Relaxed point defects in C3N8 (P63/m)

Each is one defect in a periodic cell, named by the atoms that it adds and removes. Nearby atoms may have rearranged, and its site needn't be the most stable one. Unless it was free, the lattice is the bulk crystal's, which may come from another functional.

O in place of one N atom (C24N63O, atomic moments summing to 0.6 μB), loosely relaxed in r2SCAN+rVV10:
88
Lattice="5.1263 -8.8791 0 -5.1263 -8.8791 0 0 0 -11.5595" pbc="T T T"
N -0.309 -14.174 -10.115
C -1.586 -13.938 -10.115
N 1.877 -13.367 -10.115
C 0.572 -13.184 -10.115
O -2.158 -12.661 -10.115
C 2.616 -12.267 -10.115
N 0.022 -11.851 -10.115
C -1.309 -11.62 -10.115
N 2.2 -10.969 -10.114
C 0.915 -10.75 -10.115
N -1.834 -10.437 -10.115
N 0.389 -9.514 -10.114
C -0.925 -9.417 -10.114
N 3.342 -8.254 -10.116
N -1.403 -8.121 -10.115
N -2.652 -8.035 -10.114
N -3.758 -7.791 -10.114
N 3.013 -7.165 -10.116
N 2.55 -6.004 -10.116
N -1.14 -3.611 -10.114
N -0.437 -2.583 -10.115
N 0.322 -1.735 -10.116
N -0.289 -15.991 -7.219
N 0.471 -15.151 -7.221
N 1.179 -14.119 -7.22
N -2.582 -11.716 -7.244
N -3.112 -10.582 -7.224
N 3.734 -10.01 -7.23
N 2.628 -9.768 -7.233
N 1.381 -9.663 -7.233
N -3.454 -9.502 -7.216
C 0.923 -8.353 -7.234
N -0.406 -8.25 -7.232
N 1.831 -7.368 -7.23
C -0.883 -7.008 -7.23
N -2.188 -6.777 -7.23
C 1.374 -6.125 -7.231
N -0.011 -5.913 -7.22
C -2.584 -5.497 -7.225
N 2.211 -5.091 -7.235
C -0.516 -4.606 -7.213
N -1.828 -4.399 -7.207
C 1.635 -3.889 -7.227
N 0.333 -3.587 -7.204
N -0.336 -14.166 -4.334
C -1.64 -13.867 -4.335
N 1.825 -13.353 -4.334
C 0.511 -13.145 -4.335
N -2.215 -12.664 -4.335
C 2.576 -12.253 -4.334
N 0.005 -11.839 -4.335
C -1.38 -11.63 -4.335
N 2.184 -10.972 -4.334
C 0.879 -10.746 -4.335
N -1.837 -10.386 -4.335
N 0.398 -9.505 -4.335
C -0.929 -9.401 -4.335
N 3.449 -8.255 -4.333
N -1.392 -8.092 -4.335
N -2.639 -7.988 -4.335
N -3.745 -7.745 -4.333
N 3.11 -7.174 -4.334
N 2.581 -6.041 -4.335
N -1.185 -3.626 -4.334
N -0.478 -2.594 -4.335
N 0.282 -1.755 -4.335
N -3.454 -9.503 -1.455
C -0.517 -4.607 -1.456
N -1.828 -4.4 -1.462
N 0.332 -3.588 -1.466
N -0.291 -15.992 -1.449
N 0.47 -15.152 -1.448
N 1.178 -14.12 -1.45
N -2.582 -11.717 -1.426
N -3.113 -10.583 -1.446
N 3.733 -10.011 -1.443
N 2.627 -9.768 -1.438
N 1.38 -9.663 -1.434
C 0.921 -8.353 -1.435
N -0.407 -8.25 -1.436
N 1.829 -7.368 -1.441
C -0.885 -7.008 -1.439
N -2.19 -6.778 -1.438
C 1.373 -6.125 -1.44
N -0.012 -5.914 -1.45
C -2.584 -5.498 -1.444
N 2.211 -5.092 -1.436
C 1.634 -3.89 -1.444
